Relaxed structures from a DFT study of these cases:
- an O vacancy with added N near the interface of amorphous HfO2 on amorphous In3GaZn2O8
- an O vacancy near the interface of amorphous HfO2 on amorphous In3GaZn2O8

They can include metastable forms and reference structures, such as a clean host or a free molecule. Learned potentials proposed many of the starting structures, and made any amorphous part.

A periodic cell (Ga10Hf40In30NO159Zn20, net moment 1 μB), relaxed in HSE06:
260
Lattice="11 0 0 0 11 0 0 0 26.6804" pbc="T T T"
O 4.346 5.779 0.324
In 1.723 9.244 0.267
O 5.052 0.03 0.527
O 3.482 8.287 0.715
Ga 0.84 4.077 0.754
O 10.516 5.396 0.916
In 9.65 1.825 0.956
Zn 5.078 1.892 1.093
O 0.409 7.79 1.118
O 7.035 5.313 1.428
Zn 6.911 7.404 1.424
O 7.446 9.668 1.462
O 8.864 7.356 1.567
In 9.622 9.399 1.795
In 1.913 0.947 1.927
O 0.607 2.59 1.912
O 0.708 10.219 1.9
O 1.946 5.069 1.967
In 4.852 9.523 1.957
In 3.666 6.527 2.104
Zn 7.226 0.419 2.277
In 8.902 5.275 2.349
O 3.566 2.167 2.408
Zn 5.944 4.139 2.446
Ga 0.739 6.464 2.399
O 9.243 0.414 2.482
O 6.446 2.291 2.511
O 9.176 3.214 2.771
O 5.382 7.631 2.755
O 3.119 10.42 2.923
Zn 3.031 3.817 3.276
O 2.123 7.369 3.259
O 4.609 5.042 3.442
O 5.784 10.71 3.527
O 10.5 5.975 3.654
In 1.538 9.261 3.699
Zn 4.24 0.868 3.819
O 10.259 9.105 3.887
Zn 7.767 2.441 3.97
In 0.001 3.366 4.001
O 7.901 5.63 4.239
O 0.651 1.298 4.32
In 9.936 0.125 4.527
In 5.761 6.589 4.66
In 9.233 7.391 4.667
O 1.849 3.994 4.757
O 8.001 0.683 4.943
O 7.278 8.101 4.853
In 6.635 9.941 5.307
O 3.492 1.368 5.463
O 9.805 3.685 5.644
O 7.069 3.099 5.683
O 3.822 6.901 5.67
O 1.832 9.275 5.75
Ga 8.09 4.658 5.853
In 1.524 1.148 6.245
In 2.592 5.263 6.218
O 6.317 5.521 6.347
O 4.733 9.696 6.264
O 10.621 0.029 6.532
Ga 3.346 8.459 6.52
O 9.887 7.905 6.553
Ga 4.262 0.405 6.854
Zn 5.501 3.594 6.864
In 7.62 1.423 6.954
Zn 0.293 9.171 6.971
O 7.417 10.359 7.203
O 5.559 1.572 7.385
O 3.831 4.264 7.487
O 8.803 5.294 7.462
O 1.009 5.495 7.481
In 10.56 3.963 7.671
N 2.68 0.147 7.838
O 0.854 2.259 7.947
Ga 9.144 7.026 7.944
O 9.078 2.299 8.069
Zn 6.352 6.049 8.168
O 2.814 8.078 8.25
In 10.293 0.561 8.573
O 7.532 7.54 8.742
O 6.319 4.084 8.809
O 0.421 9.724 8.873
Zn 1.463 6.704 8.97
In 7.021 9.64 9.088
O 10.403 6.997 9.294
Zn 5.398 1.317 9.392
Zn 2.019 2.01 9.465
In 4.291 4.456 9.533
In 2.567 9.757 9.551
O 5.055 10.389 9.597
O 7.269 1.293 9.73
In 8.008 3.358 9.748
O 10.02 4.221 9.802
O 5.25 6.414 9.824
O 9.003 10.047 9.752
O 3.941 2.441 9.872
O 2.644 5.634 10.251
Ga 10.469 8.781 10.266
O 10.409 1.2 10.523
O 2.287 0.457 10.742
O 1.328 8.028 10.716
Ga 9.786 5.889 10.781
In 6.981 7.033 10.987
In 3.752 7.177 11.12
In 8.491 0.588 11.246
O 1.615 2.963 11.216
O 7.994 5.258 11.17
O 6.646 9.044 11.184
O 9.155 7.649 11.323
O 3.567 9.148 11.526
Ga 5.17 10.117 11.54
In 10.576 3.025 11.613
O 8.492 2.702 11.784
Zn 0.73 0.373 11.856
In 3.566 1.903 11.929
O 4.024 4.045 12.117
In 2.019 4.781 12.119
O 10.784 9.673 12.083
O 5.421 0.876 12.23
O 10.859 5.226 12.175
O 5.376 6.736 12.541
In 1.298 8.312 12.793
Zn 8.026 4.211 12.914
O 8.049 10.701 13.027
In 9.092 8.793 13.074
O 10.816 1.508 13.168
O 2.58 6.59 13.173
Ga 4.951 5.086 13.275
O 2.613 1.006 13.567
O 5.196 9.853 13.674
O 6.374 4.095 13.806
O 10.675 7.488 13.863
O 1.219 3.93 13.959
Zn 5.856 8.041 13.972
O 7.715 7.731 14.095
Hf 6.355 0.413 14.215
Zn 3.368 10.366 14.334
O 9.186 4.593 14.421
Hf 10.959 5.58 14.378
Zn 9.785 0.732 14.711
Hf 1.188 2.029 14.691
O 2.225 8.768 14.65
O 4.305 5.3 15.013
O 5.208 1.927 15.102
Hf 3.126 7 15.348
O 8.071 0.451 15.395
O 0.493 10.956 15.398
Zn 8.282 6.722 15.575
O 10.441 2.443 15.67
O 4.888 7.977 15.673
Hf 5.816 3.9 15.779
O 1.476 5.918 15.82
O 2.461 2.379 16.235
O 5.86 10.767 16.188
O 10 5.953 16.257
O 3.119 10.719 16.291
O 7.48 2.811 16.392
Hf 9.252 3.867 16.441
O 6.948 5.452 16.392
Hf 1.371 9.742 16.682
Hf 4.341 1.213 16.851
O 7.641 7.943 17.067
Hf 5.81 8.936 17.2
Hf 7.784 0.924 17.322
O 4.659 3.397 17.348
O 2.481 7.833 17.262
O 10.795 8.296 17.386
O 0.14 4.122 17.6
Hf 0.644 6.422 17.646
O 9.47 10.695 17.674
Hf 2.02 3.323 17.914
O 9.246 2.09 18.247
O 8.636 4.664 18.221
O 5.944 1.276 18.328
Hf 9.041 8.818 18.348
Hf 7.082 6.028 18.355
O 5.31 7.397 18.434
O 4.497 9.901 18.528
O 7.22 10.03 18.523
O 1.289 10.682 18.478
O 3.364 1.893 18.683
O 2.183 5.193 18.71
O 0.899 2.145 19.128
Hf 10.487 0.578 19.232
O 5.98 4.815 19.332
Hf 10.056 3.689 19.436
Hf 3.627 8.156 19.4
Hf 5.244 3.001 19.45
O 10.691 5.891 19.509
O 8.351 7.198 19.502
O 1.515 7.735 19.757
O 10.021 9.5 20.001
Hf 5.897 10.702 20.033
Hf 2.5 0.687 20.094
O 6.828 2.45 20.517
Hf 1.536 5.794 20.637
O 4.519 1.042 20.728
O 9.836 1.955 20.706
O 8.721 4.511 20.735
O 3.633 6.567 20.658
O 2.721 9.727 20.747
O 5.071 9.034 20.908
O 0.641 0.2 21.004
O 0.493 4.005 21.034
Hf 9.309 6.353 21.14
O 4.302 3.694 21.153
Hf 0.712 9.087 21.194
O 7.322 10.64 21.387
O 2.306 1.935 21.72
O 0.115 6.992 21.883
Hf 7.493 3.496 22.001
Hf 0.324 2.159 22.079
O 8.054 7.617 22.103
Hf 4.399 5.498 22.231
O 6.417 5.217 22.391
O 2.264 5.645 22.536
Hf 3.908 9.148 22.601
Hf 4.16 2.155 22.655
Hf 8.219 9.531 22.667
O 1.97 8.572 22.824
O 10.234 9.411 22.8
O 4.215 0.044 23.122
O 8.865 5.367 23.079
O 6.2 2.367 23.263
O 8.9 2.624 23.281
O 4.801 7.379 23.272
O 4.042 4.056 23.636
O 0.605 0.688 23.721
O 0.431 3.258 23.817
Hf 7.276 6.591 23.801
Hf 1.359 6.875 23.824
O 7.292 8.651 24.265
O 8.626 10.919 24.252
O 3.217 1.833 24.562
Hf 9.725 4.221 24.553
Hf 7.544 1.71 24.678
Hf 10.524 10.256 24.69
O 3.76 9.211 24.847
O 6.148 0.2 24.942
O 10.944 5.919 24.908
O 5.768 5.814 25.001
O 2.82 6.316 25.044
O 0.602 8.515 25.241
Hf 4.139 0.126 25.265
Hf 1.178 1.911 25.258
O 8.047 3.515 25.486
O 8.427 6.253 25.482
Hf 3.858 4.345 25.603
Hf 4.501 7.401 25.59
Hf 7.311 9.898 26.073
O 10.858 0.58 26.193
O 10.603 3.129 26.208
O 9.313 9.156 26.212
O 2.17 3.52 26.277
Zn 6.769 4.697 26.305
O 5.281 3.194 26.389
Hf 10.037 7.117 26.362
O 2.386 0.297 26.502
O 7.961 0.972 26.634
O 6.054 8.313 26.555

A periodic cell (Ga10Hf40In30NO159Zn20, charge -1), relaxed in HSE06:
260
Lattice="11 0 0 0 11 0 0 0 26.6804" pbc="T T T"
O 4.346 5.763 0.317
In 1.719 9.24 0.275
O 5.049 0.012 0.528
O 3.477 8.275 0.713
Ga 0.838 4.067 0.757
O 10.512 5.386 0.911
In 9.643 1.819 0.958
Zn 5.082 1.88 1.087
O 0.404 7.782 1.118
O 7.026 5.3 1.43
Zn 6.906 7.397 1.425
O 7.455 9.657 1.462
O 8.859 7.348 1.561
In 9.631 9.389 1.798
O 0.605 2.581 1.916
O 0.718 10.201 1.92
In 1.907 0.934 1.958
O 1.941 5.058 1.968
In 4.837 9.511 1.964
In 3.664 6.504 2.095
Zn 7.23 0.392 2.306
In 8.899 5.272 2.345
O 3.566 2.159 2.395
Ga 0.739 6.458 2.403
O 9.25 0.406 2.484
O 6.445 2.275 2.505
Zn 5.951 4.127 2.473
O 9.175 3.209 2.76
O 5.373 7.618 2.752
O 3.116 10.405 2.954
Zn 3.034 3.792 3.299
O 2.132 7.355 3.253
O 4.602 5.034 3.449
O 5.785 10.685 3.529
O 10.491 5.98 3.651
In 1.551 9.234 3.746
Zn 4.261 0.865 3.823
O 10.264 9.097 3.89
Zn 7.777 2.427 3.962
In 10.998 3.362 4.009
O 7.886 5.642 4.219
O 0.657 1.299 4.331
In 9.942 0.117 4.537
In 5.743 6.593 4.669
In 9.217 7.392 4.671
O 1.838 4.018 4.759
O 7.998 0.664 4.931
O 7.255 8.103 4.869
In 6.604 9.939 5.345
O 3.52 1.444 5.425
O 9.777 3.695 5.626
O 7.062 3.088 5.651
O 3.84 6.91 5.74
Ga 8.066 4.655 5.826
O 1.821 9.143 5.799
In 2.597 5.26 6.243
In 1.535 1.2 6.274
O 6.296 5.486 6.324
O 4.701 9.749 6.29
O 10.609 0.034 6.538
O 9.86 7.946 6.543
Ga 3.376 8.472 6.602
Ga 4.204 0.482 6.873
In 7.628 1.418 6.94
Zn 5.489 3.566 6.86
Zn 0.272 9.195 6.984
O 7.419 10.357 7.218
O 5.589 1.575 7.387
O 8.779 5.345 7.416
O 0.981 5.559 7.447
O 3.819 4.234 7.504
In 10.518 4.011 7.667
N 2.679 0.426 7.891
O 0.764 2.344 7.913
Ga 9.108 7.077 7.931
O 9.036 2.314 8.083
Zn 6.429 6.018 8.142
O 2.961 8.087 8.413
In 10.335 0.616 8.569
O 7.511 7.574 8.73
O 6.351 4.067 8.792
O 0.462 9.727 8.886
Zn 1.356 6.668 8.998
In 7.035 9.673 9.12
Zn 2.207 1.93 9.259
O 10.35 7.016 9.284
Zn 5.408 1.282 9.389
In 2.607 9.979 9.407
In 4.338 4.437 9.552
O 4.994 10.362 9.613
O 7.271 1.228 9.765
In 8.002 3.329 9.774
O 9.991 4.254 9.79
O 5.306 6.388 9.753
O 9.037 10.042 9.754
O 4.032 2.453 9.927
O 2.672 5.628 10.184
Ga 10.488 8.783 10.277
O 10.425 1.202 10.524
In 3.699 7.387 10.556
O 1.279 7.885 10.731
O 2.322 0.473 10.813
Ga 9.756 5.905 10.797
In 6.947 7.045 11.043
O 1.657 3.004 11.153
O 7.967 5.268 11.182
O 6.603 9.061 11.171
In 8.536 0.577 11.264
O 9.13 7.659 11.335
In 10.634 3.041 11.577
O 3.503 9.116 11.566
Ga 5.109 10.109 11.574
O 8.533 2.706 11.784
Zn 0.744 0.37 11.854
In 3.54 1.934 11.939
O 4.028 4.07 12.118
In 2.044 4.829 12.069
O 10.822 9.658 12.067
O 10.864 5.237 12.158
O 5.403 0.869 12.251
O 5.282 6.786 12.483
In 1.359 8.304 12.777
Zn 8.089 4.225 12.924
O 8.067 10.685 13.033
In 9.12 8.784 13.095
O 10.823 1.503 13.161
Ga 4.977 5.136 13.226
O 2.243 6.462 13.436
O 2.633 1.024 13.605
O 5.182 9.845 13.676
O 6.404 4.142 13.772
O 1.221 3.902 13.934
O 10.676 7.545 13.903
Zn 5.813 8.015 13.945
O 7.686 7.726 14.069
Hf 6.353 0.403 14.197
O 9.257 4.649 14.409
Hf 0.08 5.636 14.368
Zn 3.367 10.37 14.353
Zn 9.785 0.736 14.704
Hf 1.188 2.044 14.68
O 2.242 8.77 14.682
O 4.337 5.317 14.985
O 5.236 1.941 15.084
O 8.068 0.453 15.39
Hf 3.106 6.961 15.371
O 0.479 10.946 15.401
Zn 8.32 6.726 15.532
O 10.434 2.438 15.681
Hf 5.841 3.915 15.737
O 4.874 7.971 15.671
O 1.523 5.831 15.944
O 2.465 2.402 16.234
O 5.845 10.77 16.177
O 10.044 5.985 16.258
O 3.112 10.746 16.311
O 7.511 2.829 16.369
Hf 9.278 3.906 16.406
O 6.982 5.458 16.367
Hf 1.372 9.747 16.668
Hf 4.346 1.247 16.828
O 7.642 7.944 17.052
Hf 5.804 8.933 17.178
Hf 7.786 0.941 17.309
O 4.7 3.404 17.324
O 2.485 7.835 17.302
O 10.797 8.311 17.396
O 0.114 4.11 17.623
Hf 0.634 6.439 17.683
O 9.466 10.697 17.668
Hf 1.992 3.329 17.91
O 8.635 4.662 18.21
O 5.941 1.282 18.316
O 9.227 2.071 18.284
Hf 7.089 6.028 18.331
Hf 9.03 8.824 18.335
O 5.307 7.392 18.421
O 4.495 9.887 18.53
O 7.216 10.032 18.515
O 1.284 10.681 18.481
O 3.363 1.921 18.678
O 2.177 5.173 18.75
O 0.891 2.136 19.134
Hf 10.477 0.568 19.236
O 5.983 4.824 19.324
Hf 5.244 3.011 19.43
Hf 10.033 3.675 19.438
Hf 3.61 8.144 19.368
O 10.679 5.878 19.526
O 8.35 7.197 19.492
O 1.489 7.717 19.757
O 10.01 9.499 20.002
Hf 5.892 10.694 20.02
Hf 2.496 0.682 20.07
O 6.818 2.451 20.515
O 4.512 1.033 20.717
O 9.829 1.942 20.724
O 8.704 4.509 20.735
Hf 1.524 5.78 20.651
O 3.622 6.577 20.665
O 2.716 9.714 20.732
O 5.077 9.033 20.91
O 0.644 0.191 21.006
O 0.477 3.995 21.047
O 4.303 3.692 21.146
Hf 9.299 6.348 21.137
Hf 0.707 9.082 21.187
O 7.318 10.639 21.382
O 2.306 1.928 21.709
O 0.102 6.984 21.896
Hf 7.482 3.49 22
Hf 0.327 2.149 22.076
O 8.044 7.614 22.101
Hf 4.394 5.493 22.22
O 6.411 5.213 22.391
O 2.261 5.637 22.544
Hf 4.155 2.145 22.642
Hf 3.906 9.14 22.583
Hf 8.211 9.53 22.663
O 1.965 8.566 22.818
O 10.226 9.407 22.799
O 4.209 0.034 23.117
O 8.858 5.362 23.082
O 6.191 2.359 23.263
O 8.885 2.621 23.289
O 4.797 7.372 23.273
O 4.037 4.048 23.628
O 0.604 0.676 23.726
O 0.423 3.244 23.821
Hf 7.271 6.587 23.8
Hf 1.353 6.874 23.824
O 7.286 8.648 24.264
O 8.62 10.916 24.251
O 3.21 1.823 24.557
Hf 9.72 4.211 24.552
Hf 7.534 1.706 24.681
Hf 10.517 10.248 24.689
O 3.756 9.203 24.844
O 6.141 0.194 24.944
O 10.938 5.913 24.905
O 5.765 5.805 24.998
O 2.814 6.311 25.046
O 0.6 8.51 25.242
Hf 4.132 0.117 25.262
Hf 1.174 1.897 25.264
O 8.044 3.51 25.495
O 8.42 6.252 25.483
Hf 3.854 4.332 25.593
Hf 4.497 7.394 25.583
Hf 7.306 9.892 26.077
O 10.855 0.566 26.198
O 10.6 3.117 26.21
O 9.309 9.148 26.209
O 2.165 3.515 26.272
Zn 6.757 4.687 26.309
O 5.278 3.173 26.37
Hf 10.032 7.109 26.36
O 2.385 0.29 26.509
O 7.958 0.963 26.632
O 6.05 8.303 26.555

A periodic cell (Ga10Hf40In30NO159Zn20, charge +4, net moment 1 μB), relaxed in HSE06:
260
Lattice="11 0 0 0 11 0 0 0 26.6804" pbc="T T T"
O 5.197 3.354 0.039
In 1.709 9.247 0.267
O 4.291 5.839 0.351
O 5.019 10.998 0.527
Ga 0.801 4.088 0.723
O 3.467 8.307 0.748
In 9.605 1.837 0.919
O 10.474 5.39 0.916
Zn 4.918 1.805 1.136
O 0.438 7.736 1.09
O 6.996 5.391 1.412
Zn 6.901 7.46 1.447
O 7.389 9.659 1.47
O 8.873 7.37 1.633
In 9.584 9.409 1.781
O 0.523 2.62 1.866
O 0.66 10.168 1.905
In 1.779 0.936 1.977
Zn 5.718 4.109 2.037
O 1.901 5.002 2.035
In 4.814 9.519 1.982
In 3.631 6.545 2.142
Zn 7.17 0.466 2.165
In 8.829 5.272 2.327
O 9.203 0.411 2.432
Ga 0.708 6.431 2.38
O 3.453 2.115 2.5
O 6.354 2.278 2.471
O 9.09 3.225 2.761
O 5.357 7.633 2.792
O 3.058 10.393 2.941
Zn 2.993 3.815 3.302
O 2.072 7.305 3.316
O 4.595 4.997 3.396
O 5.725 10.738 3.54
O 10.518 5.841 3.659
In 1.515 9.214 3.712
Zn 4.137 0.819 3.835
Zn 7.618 2.479 3.9
In 10.921 3.498 3.883
O 10.252 9.102 3.914
O 0.589 1.345 4.116
O 7.953 5.608 4.302
In 9.917 0.155 4.443
In 5.805 6.494 4.601
In 9.249 7.37 4.634
O 7.287 8.043 4.842
O 7.988 0.701 4.876
O 1.847 3.724 4.924
In 6.677 9.901 5.195
O 3.335 1.166 5.577
O 7.135 3.127 5.694
O 9.904 3.641 5.7
O 3.868 6.824 5.723
O 1.85 9.203 5.766
Ga 8.188 4.635 5.888
In 1.394 1.629 5.981
In 2.646 5.201 6.218
O 4.762 9.607 6.235
O 6.352 5.532 6.403
O 10.701 0.165 6.462
O 9.905 7.852 6.542
Ga 3.333 8.392 6.524
Ga 4.42 0.336 6.72
Zn 0.249 9.223 6.85
In 7.719 1.412 6.859
Zn 5.584 3.642 6.863
O 7.459 10.345 7.093
O 5.628 1.562 7.258
O 3.887 4.226 7.513
O 1.066 5.449 7.48
O 8.819 5.208 7.569
In 10.634 3.951 7.697
O 0.973 2.187 7.944
Ga 9.173 6.979 7.937
Zn 6.153 6.379 8.033
O 9.072 2.276 8.15
O 2.846 8.05 8.299
N 3.799 10.826 8.525
In 10.386 0.58 8.556
O 7.573 7.576 8.71
O 0.471 9.732 8.77
O 6.285 3.734 8.929
Zn 1.497 6.649 8.946
In 7.247 9.724 9.007
O 4.772 10.558 9.23
Zn 5.68 1.804 9.287
O 10.427 7.005 9.306
Zn 2.054 2.027 9.524
In 4.295 4.45 9.564
O 7.175 0.769 9.698
In 8.163 3.581 9.681
In 2.331 9.553 9.727
O 10.187 4.249 9.82
O 5.318 6.357 9.777
O 9.159 10.027 9.767
O 3.972 2.407 9.881
O 2.677 5.667 10.275
Ga 10.462 8.767 10.284
O 10.454 1.214 10.519
O 2.242 0.402 10.681
Ga 9.869 5.929 10.818
O 1.257 8.02 10.773
In 7.045 7.076 10.924
O 6.445 9.075 10.863
O 8.075 5.285 11.128
In 8.537 0.594 11.243
In 3.851 7.144 11.168
O 1.675 2.951 11.261
O 9.137 7.681 11.349
O 3.655 9.148 11.431
O 8.47 2.71 11.635
In 10.614 3.024 11.636
Ga 5.233 10.059 11.809
Zn 0.745 0.377 11.898
In 3.61 1.895 11.919
O 4.1 4.068 12.077
O 10.806 9.674 12.145
O 5.433 0.856 12.245
In 2.075 4.783 12.156
O 10.908 5.23 12.2
O 5.489 6.748 12.516
Zn 8.055 4.164 12.891
In 1.279 8.285 12.866
O 7.985 10.633 12.976
O 2.659 6.621 13.127
In 9.129 8.793 13.146
O 10.802 1.528 13.177
Ga 5.031 5.087 13.261
O 2.636 0.952 13.513
O 5.243 9.801 13.705
O 6.443 4.121 13.844
O 10.67 7.446 13.896
O 1.264 3.918 13.97
O 7.76 7.682 14.121
Zn 5.907 7.962 14.083
Hf 6.387 0.452 14.259
O 9.269 4.426 14.398
Hf 10.962 5.537 14.402
Zn 3.377 10.349 14.372
Hf 1.253 2.001 14.672
O 2.263 8.743 14.654
Zn 9.855 0.68 14.771
O 4.329 5.318 14.972
O 5.239 1.957 15.117
O 0.548 10.897 15.347
O 8.094 0.57 15.371
Hf 3.14 6.994 15.373
O 10.548 2.353 15.717
Zn 8.271 6.729 15.667
O 4.883 7.99 15.715
Hf 5.818 3.948 15.826
O 1.464 5.927 15.819
O 2.496 2.358 16.219
O 5.892 10.787 16.168
O 9.952 5.877 16.284
O 3.152 10.702 16.296
Hf 9.353 3.753 16.409
O 7.499 2.891 16.453
O 6.852 5.545 16.459
Hf 1.389 9.722 16.71
Hf 4.332 1.236 16.86
O 7.603 8.023 17.066
Hf 5.774 9.021 17.227
Hf 7.781 0.96 17.345
O 2.474 7.837 17.26
O 4.608 3.444 17.356
O 10.783 8.292 17.374
O 0.166 4.119 17.597
Hf 0.668 6.431 17.676
O 9.463 10.737 17.664
Hf 2.068 3.334 17.902
O 9.245 2.163 18.23
O 8.675 4.732 18.199
O 5.937 1.308 18.303
Hf 9.039 8.847 18.345
Hf 6.921 6.191 18.384
O 5.289 7.439 18.468
O 4.48 9.94 18.549
O 7.212 10.079 18.536
O 1.295 10.688 18.47
O 3.37 1.89 18.682
O 2.19 5.203 18.711
O 0.919 2.161 19.116
Hf 10.508 0.58 19.236
O 6.083 4.767 19.309
Hf 5.238 2.99 19.479
Hf 10.174 3.67 19.488
O 10.681 5.859 19.491
O 8.354 7.196 19.466
Hf 3.593 8.195 19.461
O 1.497 7.73 19.74
O 10.017 9.524 19.987
Hf 2.512 0.693 20.114
Hf 5.906 10.73 20.078
O 6.822 2.41 20.518
O 4.515 1.062 20.739
O 9.87 1.947 20.695
O 8.735 4.467 20.688
Hf 1.546 5.8 20.659
O 3.628 6.585 20.679
O 2.708 9.722 20.756
O 5.065 9.059 20.922
O 0.649 0.192 21.002
O 0.527 3.995 21.049
Hf 9.289 6.325 21.14
O 4.309 3.713 21.163
Hf 0.695 9.085 21.211
O 7.333 10.655 21.409
O 2.308 1.932 21.737
O 0.099 6.972 21.86
Hf 7.493 3.491 21.99
Hf 0.33 2.125 22.118
O 8.039 7.604 22.078
Hf 4.388 5.501 22.276
O 6.407 5.214 22.372
O 2.256 5.635 22.547
Hf 3.898 9.143 22.628
Hf 4.158 2.164 22.688
Hf 8.226 9.514 22.662
O 1.961 8.548 22.816
O 10.241 9.403 22.795
O 8.839 5.349 23.049
O 4.183 0.045 23.133
O 6.202 2.363 23.259
O 8.91 2.608 23.253
O 4.822 7.386 23.28
O 0.617 0.677 23.734
O 4.056 4.05 23.672
O 0.438 3.252 23.818
Hf 7.24 6.593 23.783
Hf 1.346 6.865 23.838
O 7.296 8.641 24.254
O 8.625 10.896 24.251
Hf 9.715 4.202 24.529
Hf 7.55 1.678 24.647
O 3.242 1.847 24.61
Hf 10.521 10.249 24.7
O 6.125 0.198 24.942
O 10.915 5.914 24.9
O 3.713 9.197 24.853
O 5.731 5.804 25.006
O 2.811 6.299 25.044
O 0.583 8.504 25.243
Hf 4.112 0.109 25.275
Hf 1.176 1.908 25.279
O 8.013 3.491 25.455
O 8.4 6.234 25.477
Hf 3.841 4.381 25.641
Hf 4.482 7.412 25.618
Hf 7.292 9.884 26.057
O 10.838 0.578 26.195
O 10.569 3.129 26.176
O 9.295 9.141 26.227
O 2.14 3.55 26.269
Zn 6.876 4.806 26.26
Hf 10.03 7.112 26.357
O 2.359 0.307 26.524
O 6.052 8.301 26.534
O 7.928 0.956 26.624
